Relaxed surfaces of RbTlCa6Nb16O32 (P1)

Miller indices refer to the conventional cell with roughly a = 24.8 Å, b = 5.9 Å, c = 5.1 Å, alpha = 90.0°, beta = 91.4°, gamma = 93.4°. A slab's termination, or an adsorbate's site, needn't be the most stable one. Unless it was free, the lattice is the bulk crystal's, which may come from another functional.

A (100) slab (6 Ca, 16 Nb, 32 O, 1 Rb and 1 Tl atoms), relaxed in r2SCAN with the first 38 atoms held:
56
Lattice="5.1049 0 0 0.0006 5.8697 0 0 0 40.5562" pbc="T T F"
O 1.644 2.218 12.68
O 4.201 3.66 12.676
O 4.193 0.694 12.758
O 1.64 5.179 12.759
Ca 2.553 1.076 14.355
Ca 0.002 4.795 14.355
O 0.928 0.692 15.991
O 3.48 5.178 15.991
O 3.467 2.213 16.055
O 0.915 3.657 16.055
Nb 4.335 0.747 17.322
Nb 1.761 2.205 17.321
Nb 4.313 3.665 17.321
Nb 1.783 5.123 17.322
O 3.468 2.215 18.59
O 0.916 3.655 18.59
O 0.926 0.691 18.657
O 3.479 5.179 18.657
Ca 2.554 1.079 20.275
Ca 0.002 4.791 20.275
O 4.181 0.691 21.893
O 1.629 5.178 21.893
O 1.64 2.215 21.96
O 4.192 3.655 21.96
Nb 0.772 0.747 23.228
Nb 3.347 2.205 23.229
Nb 0.795 3.665 23.229
Nb 3.325 5.123 23.228
O 1.641 2.212 24.495
O 4.193 3.657 24.495
O 4.18 0.692 24.559
O 1.628 5.178 24.558
Ca 2.552 1.074 26.195
Ca 0.002 4.796 26.193
O 0.916 0.689 27.796
O 3.469 5.176 27.791
O 3.462 2.205 27.874
O 0.914 3.65 27.864
Rb 5.065 5.159 8.184
O 4.194 0.718 10.208
O 1.639 2.197 10.197
O 4.201 3.686 10.185
O 1.64 5.151 10.205
Nb 0.783 0.76 11.424
Nb 3.355 2.212 11.398
Nb 0.807 3.656 11.412
Nb 3.325 5.126 11.426
Nb 4.343 0.741 29.126
Nb 1.749 2.217 29.134
Nb 1.77 5.103 29.122
Nb 4.307 3.658 29.158
O 0.918 3.67 30.336
O 0.94 0.718 30.35
O 3.45 2.161 30.373
O 3.457 5.17 30.352
Tl 2.605 0.716 32.269

A (10-1) slab (18 Ca, 48 Nb, 96 O, 3 Rb and 3 Tl atoms), relaxed in r2SCAN with the first 98 atoms held:
168
Lattice="5.8697 0 0 -1.4587 25.1108 0 0 0 33.0079" pbc="T T F"
O 5.177 8.904 12.316
O 2.206 8.984 12.296
Rb 3.69 13.892 12.491
Nb -0.707 17.425 12.543
Nb 0.747 23.407 12.472
Nb 3.665 23.412 12.493
Nb 2.205 17.418 12.568
Ca 1.08 1.343 12.735
Nb 0.743 10.38 12.929
Nb 3.658 10.368 12.906
Nb 2.206 4.391 12.997
Nb 5.123 4.386 12.976
O 0.76 18.817 13.171
O 3.721 18.895 13.153
O 0.693 5.846 13.584
O 3.658 5.786 13.608
O 0.74 16.364 13.611
O 3.693 16.394 13.605
Ca -0.382 20.626 13.772
O 0.757 24.956 13.93
O 3.721 25.024 13.929
O 0.692 3.222 14.053
O 3.656 3.29 14.052
Ca 4.797 7.618 14.21
O 0.718 11.867 14.383
O 3.671 11.869 14.377
O 3.72 22.4 14.398
O 0.755 22.46 14.374
O 0.69 9.356 14.829
O 3.651 9.423 14.814
Nb -0.71 23.86 15.006
Nb 2.207 23.855 14.985
Nb 0.753 17.875 15.08
Nb 3.668 17.869 15.052
Ca 4.792 1.791 15.247
Nb 2.209 10.826 15.416
Nb 5.115 10.819 15.441
Tl 0.742 14.342 15.388
Nb 0.748 4.834 15.489
Nb 3.666 4.839 15.51
O -0.763 19.342 15.667
O 2.203 19.262 15.689
O 2.214 6.234 16.121
O 5.179 6.294 16.097
O -0.729 16.826 16.112
O 2.216 16.806 16.122
Ca 3.337 21.075 16.286
O 3.656 0.293 16.443
O 0.693 0.361 16.442
O 2.216 3.738 16.565
O 5.18 3.67 16.566
Ca 1.075 8.067 16.72
O 2.195 12.336 16.884
O 5.141 12.315 16.895
O -0.766 22.848 16.911
O 2.2 22.908 16.887
O 5.177 9.799 17.342
O 2.206 9.88 17.321
Rb 3.69 14.787 17.517
Nb 0.747 24.303 17.497
Nb 3.665 24.308 17.519
Nb -0.707 18.321 17.569
Nb 2.205 18.313 17.594
Ca 1.081 2.239 17.76
Nb 3.658 11.263 17.932
Nb 2.206 5.287 18.023
Nb 5.124 5.282 18.002
Nb 0.744 11.276 17.955
O 0.761 19.713 18.197
O 3.722 19.79 18.179
O 0.693 6.742 18.61
O 3.659 6.681 18.634
O 0.74 17.26 18.637
O 3.693 17.29 18.631
Ca -0.381 21.522 18.798
O 2.216 0.741 18.956
O 5.18 0.808 18.955
O 0.693 4.118 19.079
O 3.656 4.185 19.077
Ca 4.797 8.513 19.235
O 0.719 12.762 19.408
O 3.672 12.764 19.403
O 3.721 23.295 19.424
O 0.755 23.355 19.4
O 3.651 10.319 19.84
O 0.691 10.252 19.855
Nb -0.71 24.755 20.032
Nb 2.208 24.75 20.01
Nb 0.754 18.77 20.106
Nb 3.668 18.765 20.078
Ca 4.792 2.687 20.273
Nb 2.209 11.722 20.441
Tl 0.743 15.238 20.414
Nb 0.749 5.729 20.514
Nb 3.666 5.734 20.536
Nb 5.115 11.715 20.467
O -0.763 20.237 20.693
O 2.203 20.158 20.714
Nb 2.172 3.474 8.121
Nb 5.125 3.464 8.073
O 0.677 4.883 8.561
O 3.678 4.879 8.566
O 0.675 2.315 9.043
O 3.673 2.321 9.044
Ca 4.937 6.761 9.194
O 0.724 10.812 9.423
O 3.665 10.86 9.48
O 0.629 8.357 9.908
O 3.667 8.423 9.928
Tl 0.761 13.027 10.146
Nb 0.725 17.096 10.135
Nb 3.669 17.06 10.111
Ca 4.895 0.796 10.298
Nb 2.233 9.834 10.324
Nb 5.1 9.84 10.375
Nb 0.745 3.919 10.486
Nb 3.669 3.923 10.503
O -0.785 18.464 10.602
O 2.22 18.456 10.607
O -0.737 15.938 10.97
O 2.205 15.942 10.975
O 2.213 5.304 11.096
O 5.173 5.366 11.059
Ca 3.431 20.299 11.32
O 5.174 2.762 11.544
O 2.212 24.53 11.524
O -0.815 24.591 11.5
O 2.217 2.847 11.552
Ca 1.127 7.169 11.734
O 2.175 11.396 11.786
O 5.157 11.387 11.812
O -0.814 21.97 11.968
O 2.213 22.034 11.968
O 2.2 7.106 21.039
O 5.226 7.17 21.039
O 2.231 17.745 21.2
O -0.742 17.753 21.178
Ca 3.289 21.964 21.277
O 3.656 1.182 21.458
O 0.699 1.267 21.466
O 2.201 4.611 21.484
O 5.229 4.55 21.508
Ca 0.974 8.837 21.683
O -0.758 23.773 21.947
O 2.201 23.834 21.91
O -0.737 13.204 22.09
O 2.227 13.202 22.087
O 2.187 10.662 22.384
O 5.205 10.651 22.388
Nb 2.204 0.104 22.505
Nb 5.128 0.107 22.521
Nb -0.698 19.266 22.647
Ca 0.98 3.231 22.71
Rb 3.678 15.808 22.748
Nb 2.187 19.268 22.697
Nb 3.69 11.993 22.894
Nb 0.744 12.056 22.914
O 0.748 20.679 23.11
O 3.791 20.774 23.096
O 0.748 18.243 23.52
O 3.688 18.324 23.563
Ca -0.511 22.358 23.806
O 2.199 1.703 23.967
O 5.197 1.709 23.968
O 0.736 24.256 24.44
O 3.737 24.253 24.446
Nb 3.701 0.548 24.887
Nb 0.747 0.558 24.935

A (10-1) slab (18 Ca, 48 Nb, 96 O, 3 Rb and 3 Tl atoms), relaxed in r2SCAN with the first 98 atoms held:
168
Lattice="5.8697 0 0 -1.4587 25.1108 0 0 0 33.0079" pbc="T T F"
O 0.69 8.46 12.316
O 3.65 8.527 12.301
Nb 3.667 16.974 12.539
Nb -0.711 22.964 12.493
Nb 2.207 22.959 12.472
Nb 0.753 16.979 12.567
Ca 4.791 0.896 12.735
Nb 2.208 9.931 12.903
Nb 5.114 9.924 12.928
Tl 0.742 13.446 12.875
Nb 0.748 3.938 12.976
Nb 3.665 3.943 12.998
O -0.764 18.446 13.154
O 2.202 18.366 13.176
O 2.213 5.338 13.608
O 5.179 5.398 13.584
O -0.73 15.93 13.599
O 2.216 15.91 13.609
Ca 3.337 20.179 13.774
O 2.197 24.508 13.93
O -0.767 24.576 13.929
O 2.216 2.842 14.052
O 5.179 2.774 14.053
Ca 1.075 7.172 14.207
O 2.195 11.44 14.372
O 5.14 11.42 14.382
O -0.766 21.952 14.398
O 2.199 22.012 14.374
O 5.177 8.904 14.829
O 2.206 8.984 14.808
Rb 3.69 13.892 15.004
Nb 0.747 23.407 14.985
Nb 3.665 23.412 15.006
Nb -0.707 17.425 15.056
Nb 2.205 17.418 15.081
Ca 1.08 1.343 15.247
Nb 0.743 10.38 15.442
Nb 3.658 10.368 15.419
Nb 2.206 4.391 15.51
Nb 5.123 4.386 15.489
O 0.76 18.817 15.684
O 3.721 18.895 15.666
O 0.693 5.846 16.097
O 3.658 5.786 16.121
O 0.74 16.364 16.124
O 3.693 16.394 16.118
Ca -0.382 20.626 16.285
O 0.757 24.956 16.443
O 3.721 25.024 16.442
O 0.692 3.222 16.566
O 3.656 3.29 16.565
Ca 4.797 7.618 16.722
O 0.718 11.867 16.896
O 3.671 11.869 16.89
O 3.72 22.4 16.911
O 0.755 22.46 16.887
O 0.69 9.356 17.342
O 3.651 9.423 17.327
Nb -0.71 23.86 17.519
Nb 2.207 23.855 17.497
Nb 0.753 17.875 17.593
Nb 3.668 17.869 17.565
Ca 4.792 1.791 17.76
Nb 2.209 10.826 17.928
Tl 0.742 14.342 17.901
Nb 0.748 4.834 18.002
Nb 3.666 4.839 18.023
Nb 5.115 10.819 17.954
O -0.763 19.342 18.18
O 2.203 19.262 18.202
O 2.214 6.234 18.634
O 5.179 6.294 18.61
O -0.729 16.826 18.625
O 2.216 16.806 18.635
Ca 3.337 21.075 18.799
O 3.656 0.293 18.956
O 0.693 0.361 18.955
O 2.216 3.738 19.077
O 5.18 3.67 19.079
Ca 1.075 8.067 19.233
O 2.195 12.336 19.397
O 5.141 12.315 19.408
O -0.766 22.848 19.424
O 2.2 22.908 19.4
O 2.206 9.88 19.834
O 5.177 9.799 19.855
Rb 3.69 14.787 20.029
Nb 0.747 24.303 20.01
Nb 3.665 24.308 20.032
Nb -0.707 18.321 20.082
Nb 2.205 18.313 20.107
Ca 1.081 2.239 20.273
Nb 3.658 11.263 20.445
Nb 2.206 5.287 20.536
Nb 5.124 5.282 20.514
Nb 0.744 11.276 20.468
O 0.761 19.713 20.71
O 3.722 19.79 20.692
Nb 0.744 3.035 8.073
Nb 3.698 3.045 8.12
O 2.191 4.448 8.57
O 5.192 4.451 8.564
O 2.196 1.888 9.04
O 5.195 1.882 9.037
Ca 0.938 6.347 9.205
O 5.116 10.407 9.461
O 2.213 10.471 9.49
Rb 3.712 12.783 9.719
O 5.233 7.939 9.914
O 2.177 8.033 9.887
Nb -0.708 16.639 10.098
Nb 2.236 16.691 10.114
Ca 0.982 0.356 10.298
Nb 3.647 9.4 10.328
Nb 0.743 9.462 10.359
Nb 2.202 3.485 10.502
Nb 5.126 3.481 10.487
O 0.737 18.034 10.616
O 3.747 18.039 10.618
O 0.772 15.503 10.93
O 3.683 15.5 10.929
O 0.699 4.927 11.063
O 3.659 4.865 11.101
Ca -0.485 19.858 11.323
O 0.698 2.319 11.54
O 3.655 2.403 11.548
O 0.742 24.083 11.524
O 3.77 24.144 11.5
Ca 4.758 6.731 11.738
O 0.713 10.943 11.843
O 3.676 10.928 11.807
O 3.766 21.523 11.969
O 0.741 21.588 11.969
O 0.645 6.724 21.04
O 3.672 6.66 21.041
O 0.736 17.314 21.218
O 3.697 17.323 21.177
Ca -0.353 21.52 21.262
O 2.217 0.732 21.459
O 5.174 0.815 21.467
O 0.643 4.102 21.508
O 3.671 4.163 21.484
Ca 4.892 8.395 21.692
O 3.715 23.318 21.945
O 0.753 23.379 21.907
O 0.732 12.744 22.034
O 3.64 12.743 22.041
O 0.663 10.232 22.412
O 3.68 10.238 22.415
Nb -0.713 24.765 22.521
Nb 2.211 24.76 22.506
Nb 3.673 18.787 22.637
Ca 4.891 2.78 22.71
Nb 0.764 18.883 22.667
Nb 2.174 11.591 22.877
Nb 5.126 11.648 22.891
O 2.244 20.22 23.122
O -0.811 20.311 23.092
Tl 0.702 15.768 23.372
O 2.185 17.771 23.529
O -0.688 17.832 23.559
Ca 3.484 21.906 23.81
O 3.676 1.248 23.966
O 0.678 1.254 23.969
O -0.779 23.795 24.444
O 2.223 23.798 24.438
Nb 2.175 0.091 24.887
Nb 5.127 0.102 24.934

A (2-21) slab (30 Ca, 80 Nb, 160 O, 5 Rb and 5 Tl atoms), relaxed in r2SCAN with the first 110 atoms held:
280
Lattice="11.7774 0 0 1.592 25.071 0 0 0 28.801" pbc="T T F"
O 10.129 23.018 12.049
O 4.263 23.087 12.041
O 6.951 3.921 12.136
O 1.066 3.989 12.114
O 13.059 23.014 12.072
O 7.165 23.075 12.113
O 9.884 3.918 12.155
O 3.969 3.977 12.185
O 1.189 14.458 12.279
O 4.135 14.454 12.269
O 7.086 14.491 12.268
O 10.013 14.474 12.278
Ca 5.484 18.655 12.453
Tl 2.4 12.072 12.579
O 1.197 16.918 12.675
O 4.132 16.911 12.698
O 7.095 17.001 12.664
O 9.999 16.988 12.735
Nb 2.51 2.528 12.774
Nb 5.468 2.532 12.751
Nb 8.427 2.53 12.77
Nb 11.367 2.529 12.776
Ca 8.77 24.591 12.851
Nb 1.163 8.474 13.002
Nb 4.124 8.487 12.978
Nb 7.045 8.492 12.968
Nb 9.981 8.478 12.982
Nb 2.679 15.53 13.313
Nb 5.615 15.519 13.325
Nb 8.533 15.529 13.316
Nb 11.495 15.535 13.295
Ca 5.481 24.492 13.442
Nb 4.232 21.482 13.522
Nb 7.191 21.48 13.542
Nb 10.149 21.484 13.518
Nb 13.069 21.484 13.516
O 2.661 7.024 13.558
O 5.564 7.016 13.631
O 8.526 7.101 13.599
O 11.463 7.087 13.62
Rb 10.179 11.958 13.647
Ca 7.174 5.358 13.84
O 2.644 9.538 14.015
O 5.579 9.534 14.032
O 11.472 9.54 14.014
O 8.521 9.559 14.025
O 8.69 20.035 14.107
O 2.775 20.094 14.137
O 5.493 0.937 14.179
O 2.53 0.994 14.243
O 11.377 0.998 14.22
O 11.593 20.023 14.179
O 5.708 20.091 14.157
O 8.395 0.925 14.251
Ca 3.892 5.257 14.422
Ca 1.416 18.331 14.377
O 8.689 22.664 14.55
O 11.376 3.498 14.644
O 5.492 3.565 14.622
O 2.777 22.595 14.558
O 5.708 22.591 14.581
O 11.591 22.652 14.622
O 2.532 3.494 14.664
O 8.394 3.554 14.694
O 5.615 14.034 14.787
O 8.561 14.03 14.778
O 2.662 14.051 14.787
O 11.512 14.067 14.777
Ca 9.909 18.232 14.962
Tl 6.825 11.649 15.088
O 5.622 16.495 15.183
O 8.558 16.487 15.206
O 2.647 16.565 15.243
O 11.521 16.577 15.173
Nb 1.075 2.107 15.279
Nb 4.016 2.105 15.285
Nb 6.936 2.105 15.283
Nb 9.894 2.109 15.259
Ca 13.195 24.168 15.36
Nb 2.63 8.054 15.491
Nb 5.588 8.051 15.511
Nb 8.55 8.063 15.487
Nb 11.471 8.068 15.476
Nb 1.182 15.106 15.825
Nb 4.143 15.112 15.804
Nb 7.105 15.107 15.822
Nb 10.041 15.095 15.833
Nb 2.797 21.061 16.027
Nb 5.717 21.06 16.025
Nb 8.658 21.059 16.031
Ca 9.907 24.068 15.95
O 7.087 6.6 16.067
O 9.989 6.592 16.14
O 1.174 6.677 16.108
O 4.111 6.664 16.128
Nb 11.617 21.057 16.05
Rb 2.827 11.534 16.156
Ca 11.599 4.934 16.348
O 1.17 9.136 16.534
O 4.12 9.117 16.523
O 7.07 9.115 16.524
O 10.004 9.111 16.541
O 1.338 19.612 16.616
O 7.201 19.671 16.646
O 9.919 0.514 16.688
O 4.025 0.575 16.729
O 4.241 19.6 16.687
O 10.134 19.668 16.666
O 1.044 0.502 16.76
O 6.956 0.571 16.752
Nb 1.148 9.133 8.024
Nb 4.093 9.186 8.04
Nb 7.055 9.216 8.031
Nb 9.961 9.202 8.016
O 8.48 7.761 8.534
O 11.404 7.807 8.508
O 5.593 7.852 8.538
O 2.64 7.875 8.554
Nb 4.183 22.234 8.596
Nb 7.129 22.221 8.598
Nb 10.154 22.234 8.61
Nb 13.073 22.236 8.61
Ca 6.968 0.383 8.677
Rb 1.374 12.908 8.706
O 2.601 10.348 8.791
O 11.473 10.329 8.806
O 5.567 10.351 8.844
O 8.517 10.33 8.887
Ca 10.019 6.038 9.065
O 5.648 20.849 9.117
O 8.637 20.936 9.091
O 2.72 20.754 9.152
O 11.616 20.862 9.16
O 8.371 1.891 9.307
O 2.529 1.823 9.357
O 5.509 1.809 9.359
O 11.31 1.855 9.392
O 5.709 23.417 9.446
Ca 6.688 6.037 9.453
O 8.635 23.405 9.541
O 11.573 23.423 9.481
Ca 4.272 19.034 9.561
O 2.728 23.504 9.555
O 2.54 4.269 9.736
O 5.453 4.307 9.75
O 8.399 4.467 9.661
O 11.303 4.424 9.839
O 8.543 14.831 9.929
O 11.49 14.806 9.906
O 2.656 14.948 9.852
O 5.581 15.014 9.869
Ca 12.731 19.014 10.031
Nb 3.996 2.94 10.231
Nb 1.052 2.97 10.22
Tl 9.765 12.733 10.151
O 2.665 17.463 10.218
Nb 6.933 2.996 10.282
Nb 9.863 2.979 10.263
O 8.557 17.253 10.272
O 11.508 17.269 10.274
O 5.538 17.46 10.405
Ca 4.338 25.022 10.389
Nb 2.623 8.888 10.466
Nb 5.562 8.909 10.481
Nb 8.516 8.874 10.488
Nb 11.474 8.86 10.47
Nb 7.087 15.948 10.738
Ca 12.762 25.028 10.656
Rb 5.763 12.462 10.837
Nb 1.182 15.919 10.787
Nb 10.045 15.936 10.757
Nb 4.097 15.965 10.771
O 10.008 7.418 11.049
Nb 2.755 21.902 11.039
Nb 5.728 21.889 11.03
Nb 8.641 21.893 11.003
O 1.142 7.431 11.124
O 4.119 7.528 11.084
O 7.03 7.515 11.097
Nb 11.577 21.901 11.053
Ca 2.768 5.755 11.294
O 1.145 9.949 11.471
O 10.003 9.934 11.467
O 4.09 9.992 11.475
O 7.052 9.973 11.467
O 4.255 20.47 11.603
O 10.131 20.519 11.641
O 1.052 1.386 11.672
O 6.959 1.438 11.715
O 9.877 1.442 11.728
O 7.158 20.455 11.677
O 13.059 20.528 11.658
O 3.973 1.356 11.756
Ca 8.761 18.726 11.845
Ca 11.277 5.643 11.968
Ca 5.809 17.945 16.831
Ca 8.313 4.866 16.953
O 13.111 22.231 17.046
O 4.026 3.062 17.144
O 9.926 3.135 17.124
O 7.208 22.145 17.076
O 10.125 22.149 17.089
O 4.256 22.201 17.13
O 1.052 3.121 17.198
O 6.952 3.07 17.16
O 1.228 13.601 17.315
O 4.169 13.65 17.324
O 10.026 13.616 17.33
O 7.088 13.651 17.343
Ca 2.535 17.83 17.503
Nb 5.507 1.687 17.748
O 1.193 16.05 17.733
O 10.068 16.07 17.709
O 4.161 16.157 17.684
Nb 2.552 1.687 17.762
Nb 8.444 1.697 17.798
Nb 11.357 1.701 17.771
O 7.079 16.173 17.754
Nb 1.209 7.623 18.024
Nb 4.125 7.657 17.999
Tl 11.326 10.955 17.984
Nb 9.975 7.647 18.072
Nb 7.039 7.687 18.057
Ca 5.914 23.63 18.147
Nb 2.691 14.686 18.332
Nb 5.614 14.732 18.33
Nb 8.576 14.722 18.316
Nb 11.526 14.655 18.315
O 11.552 6.144 18.408
Ca 2.561 23.636 18.414
O 5.582 6.327 18.529
O 8.511 6.339 18.52
Nb 7.222 20.604 18.539
Nb 10.152 20.584 18.52
O 2.645 6.139 18.596
Nb 1.311 20.644 18.57
Nb 4.255 20.615 18.581
Rb 7.248 11.122 18.673
Ca 4.363 4.58 18.77
O 11.509 8.61 18.929
O 5.539 8.797 18.925
O 8.55 8.751 18.862
O 2.662 8.672 18.977
O 5.783 19.159 18.962
O 11.633 19.273 19.05
O 8.688 19.111 19.141
O 2.767 19.314 19.063
O 2.579 0.085 19.246
Ca 1.039 4.556 19.24
O 5.511 0.165 19.321
O 8.449 0.185 19.261
O 11.376 0.173 19.355
Ca 10.408 17.536 19.364
O 5.776 21.729 19.41
O 2.778 21.761 19.444
O 11.575 21.772 19.444
O 8.714 21.689 19.496
O 5.469 2.727 19.64
O 2.587 2.836 19.649
O 8.448 2.654 19.709
O 11.437 2.742 19.683
Ca 7.063 17.541 19.741
O 5.661 13.242 19.932
O 8.572 13.251 19.904
O 2.715 13.196 19.985
O 11.508 13.209 19.957
Ca 10.116 23.202 20.115
Nb 1.124 1.356 20.204
Nb 4.011 1.354 20.191
Nb 6.931 1.355 20.191
Nb 9.956 1.369 20.203
Tl 3.912 10.181 20.297
O 2.683 15.649 20.291
O 11.506 15.701 20.27
O 5.675 15.757 20.299
O 8.614 15.825 20.272
Nb 1.22 14.339 20.745
Nb 4.188 14.374 20.756
Nb 7.129 14.379 20.789
Nb 10.031 14.353 20.767

A (121) slab (30 Ca, 80 Nb, 160 O, 5 Rb and 5 Tl atoms), relaxed in r2SCAN with the first 110 atoms held:
280
Lattice="11.7764 0 0 4.305 25.0687 0 0 0 28.8246" pbc="T T F"
O 7.039 4.133 12.145
O 1.147 4.201 12.123
O 6.828 23.224 12.085
O 9.758 23.228 12.062
O 12.721 23.285 12.126
O 15.623 23.297 12.054
O 4.106 4.13 12.164
O 10.021 4.189 12.195
O 3.973 14.669 12.291
O 6.924 14.662 12.296
O 9.871 14.696 12.311
O 12.812 14.685 12.287
Ca 14.405 18.865 12.469
Tl 2.765 12.282 12.597
O 3.986 17.124 12.72
O 6.914 17.123 12.7
O 12.792 17.209 12.684
Nb 2.623 2.741 12.787
Nb 5.563 2.742 12.78
Nb 8.522 2.745 12.761
Nb 11.479 2.741 12.784
O 9.89 17.199 12.754
Ca 11.117 24.802 12.863
Nb 4.007 8.702 12.985
Nb 6.941 8.694 12.968
Nb 9.86 8.693 12.971
Nb 12.818 8.697 13
Nb 5.433 15.731 13.332
Nb 8.399 15.743 13.316
Nb 11.353 15.741 13.342
Nb 14.272 15.738 13.347
Nb 3.878 21.693 13.536
Nb 6.818 21.694 13.53
Nb 9.738 21.695 13.533
Ca 14.405 24.702 13.454
O 8.424 7.225 13.634
O 11.326 7.242 13.563
O 2.523 7.312 13.614
O 5.452 7.306 13.595
Nb 12.696 21.691 13.556
Rb 6.775 12.165 13.686
Ca 6.814 5.568 13.849
O 2.517 9.774 14.018
O 5.464 9.753 14.024
O 8.405 9.75 14.027
O 11.338 9.752 14.01
O 11.197 20.246 14.122
O 2.613 1.212 14.231
O 8.496 1.151 14.19
O 8.294 20.234 14.193
O 5.335 20.305 14.152
O 14.178 20.302 14.172
O 5.594 1.138 14.263
O 11.459 1.208 14.255
Ca 10.099 5.473 14.43
Ca 6.693 18.541 14.394
O 8.498 3.779 14.632
O 5.333 22.806 14.571
O 14.179 22.802 14.595
O 8.295 22.863 14.635
O 11.197 22.875 14.563
O 2.613 3.711 14.654
O 11.457 3.708 14.673
O 5.595 3.767 14.704
O 2.498 14.24 14.805
O 11.324 14.247 14.8
O 5.445 14.274 14.82
O 8.387 14.263 14.796
Ca 9.979 18.443 14.978
Tl 10.116 11.86 15.106
O 11.337 16.702 15.229
O 14.264 16.701 15.209
O 8.367 16.787 15.193
Nb 1.137 2.32 15.29
Nb 4.096 2.322 15.27
Nb 7.054 2.319 15.293
Nb 9.973 2.319 15.296
O 5.464 16.777 15.263
Ca 6.691 24.38 15.372
Nb 2.515 8.272 15.478
Nb 5.435 8.271 15.48
Nb 8.392 8.275 15.509
Nb 11.358 8.28 15.495
Nb 3.973 15.321 15.825
Nb 12.784 15.309 15.841
Nb 6.927 15.319 15.851
Nb 9.847 15.316 15.856
Nb 5.312 21.273 16.042
Nb 11.229 21.271 16.045
Nb 14.169 21.272 16.039
Ca 9.98 24.28 15.963
O 3.998 6.803 16.143
O 6.9 6.82 16.072
O 9.874 6.89 16.123
O 12.803 6.884 16.104
Nb 8.27 21.269 16.065
Rb 2.35 11.743 16.196
Ca 2.389 5.146 16.358
O 3.979 9.328 16.536
O 6.913 9.33 16.519
O 12.815 9.331 16.533
O 9.868 9.352 16.528
O 6.771 19.824 16.631
O 4.071 0.729 16.7
O 9.964 0.79 16.74
O 3.869 19.812 16.703
O 9.753 19.88 16.681
O 12.685 19.883 16.661
O 1.169 0.716 16.772
O 7.033 0.785 16.764
Nb 4.017 9.389 8.002
Nb 6.92 9.435 8.032
Nb 9.905 9.421 8.048
Nb 12.843 9.378 8.033
O 2.568 8.012 8.51
O 5.511 7.968 8.539
O 8.392 8.086 8.534
O 11.35 8.099 8.533
Nb 3.928 22.445 8.61
Nb 9.736 22.449 8.623
Nb 12.759 22.432 8.611
Nb 6.815 22.451 8.623
Ca 7.022 0.596 8.689
O 2.543 10.532 8.837
O 8.412 10.58 8.819
O 11.387 10.557 8.838
Rb 3.774 13.11 8.807
O 5.444 10.56 8.863
Ca 3.97 6.249 9.072
O 11.25 21.148 9.103
O 14.24 21.059 9.13
O 5.392 20.966 9.163
O 8.275 21.078 9.17
O 5.62 2.106 9.316
O 8.48 2.023 9.368
O 11.461 2.035 9.368
O 2.681 2.067 9.402
Ca 7.311 6.256 9.452
O 8.316 23.637 9.494
O 14.179 23.627 9.459
Ca 3.843 19.248 9.579
O 11.253 23.616 9.556
O 5.382 23.716 9.569
O 11.449 4.481 9.746
O 5.594 4.683 9.67
O 8.538 4.521 9.759
O 2.688 4.636 9.848
O 5.459 15.131 9.87
O 8.368 15.051 9.925
O 14.324 15.206 9.87
O 11.361 15.064 9.958
Ca 7.175 19.231 10.033
Tl 7.151 12.977 10.139
Nb 1.161 3.182 10.23
Nb 9.993 3.152 10.241
O 5.453 17.676 10.232
Nb 4.127 3.192 10.273
Nb 7.057 3.211 10.291
O 8.398 17.493 10.306
O 11.336 17.458 10.309
Ca 11.244 0.164 10.401
O 14.355 17.667 10.413
Nb 2.508 9.062 10.463
Nb 5.468 9.093 10.484
Nb 8.424 9.144 10.486
Nb 11.364 9.083 10.465
Ca 2.819 0.17 10.668
Nb 12.809 16.143 10.749
Nb 9.852 16.107 10.76
Nb 4.013 16.184 10.81
Nb 6.919 16.172 10.809
Rb 11.19 12.606 10.97
Nb 11.246 22.103 11.016
Nb 14.159 22.098 11.043
O 3.982 7.636 11.053
O 12.843 7.636 11.13
O 6.959 7.738 11.086
O 9.853 7.734 11.075
Nb 5.356 22.113 11.052
Nb 8.311 22.113 11.066
Ca 11.215 5.965 11.304
O 3.985 10.159 11.449
O 6.928 10.191 11.484
O 9.895 10.182 11.481
O 12.836 10.16 11.467
O 3.856 20.68 11.616
O 1.161 1.599 11.683
O 4.113 1.654 11.738
O 7.03 1.651 11.724
O 6.83 20.738 11.669
O 9.755 20.731 11.654
O 12.729 20.666 11.691
O 10.016 1.569 11.767
Ca 11.118 18.932 11.862
Ca 2.714 5.857 11.976
Ca 14.075 18.153 16.852
Ca 5.676 5.087 16.979
O 4.063 3.351 17.134
O 3.854 22.413 17.144
O 6.776 22.444 17.06
O 9.762 22.361 17.104
O 12.678 22.356 17.091
O 1.159 3.336 17.209
O 7.037 3.284 17.17
O 9.963 3.276 17.154
O 3.96 13.849 17.346
O 6.884 13.824 17.334
O 9.851 13.806 17.345
O 12.798 13.857 17.368
Ca 5.57 18.043 17.521
O 9.823 16.27 17.734
O 3.941 16.377 17.714
Nb 2.633 1.916 17.782
Nb 5.546 1.912 17.808
Nb 8.482 1.902 17.759
Nb 11.437 1.901 17.773
O 6.93 16.284 17.761
O 12.812 16.371 17.773
Tl 5.635 11.2 17.91
Nb 12.776 7.818 17.988
Nb 9.877 7.872 18.021
Nb 3.968 7.866 18.069
Nb 6.968 7.909 18.069
Ca 13.971 23.84 18.162
Nb 5.424 14.911 18.336
Nb 8.344 14.866 18.339
Nb 11.316 14.918 18.327
O 2.445 6.356 18.422
Nb 14.286 14.93 18.355
Ca 5.549 23.849 18.427
O 8.404 6.519 18.494
O 5.451 6.579 18.525
Nb 9.736 20.795 18.536
O 11.345 6.345 18.591
Nb 3.854 20.828 18.597
Nb 12.663 20.813 18.555
Nb 6.8 20.857 18.585
Rb 9.717 11.3 18.719
Ca 9.628 4.787 18.782
O 5.424 8.984 18.858
O 8.413 8.951 18.891
O 2.457 8.835 18.995
O 11.378 8.898 18.985
O 14.104 19.371 18.977
O 5.343 19.53 19.08
O 8.254 19.488 19.066
Ca 1.173 4.769 19.246
O 11.202 19.322 19.155
O 11.41 0.299 19.258
O 5.539 0.401 19.272
O 8.477 0.38 19.332
O 2.614 0.389 19.367
Ca 9.472 17.742 19.375
O 14.11 21.939 19.424
O 11.172 21.9 19.511
O 5.332 21.975 19.458
O 8.312 21.985 19.457
O 5.542 2.871 19.718
O 8.519 2.942 19.652
O 2.553 2.959 19.694
O 11.401 3.052 19.66
Ca 12.841 17.737 19.757
O 11.303 13.444 19.908
O 2.519 13.423 19.991
O 8.327 13.397 20.017
Ca 9.771 23.415 20.125
Nb 1.088 1.572 20.215
Nb 4.034 1.586 20.214
Nb 7.057 1.571 20.202
Nb 9.977 1.568 20.202
Tl 12.984 10.34 20.301
O 5.427 15.815 20.263
O 8.383 15.911 20.26
O 14.206 15.942 20.301
O 11.28 16.031 20.26
Nb 3.955 14.508 20.797
Nb 6.871 14.495 20.796
Nb 9.873 14.584 20.795
Nb 12.732 14.571 20.79
O 5.41 13.737 21.841
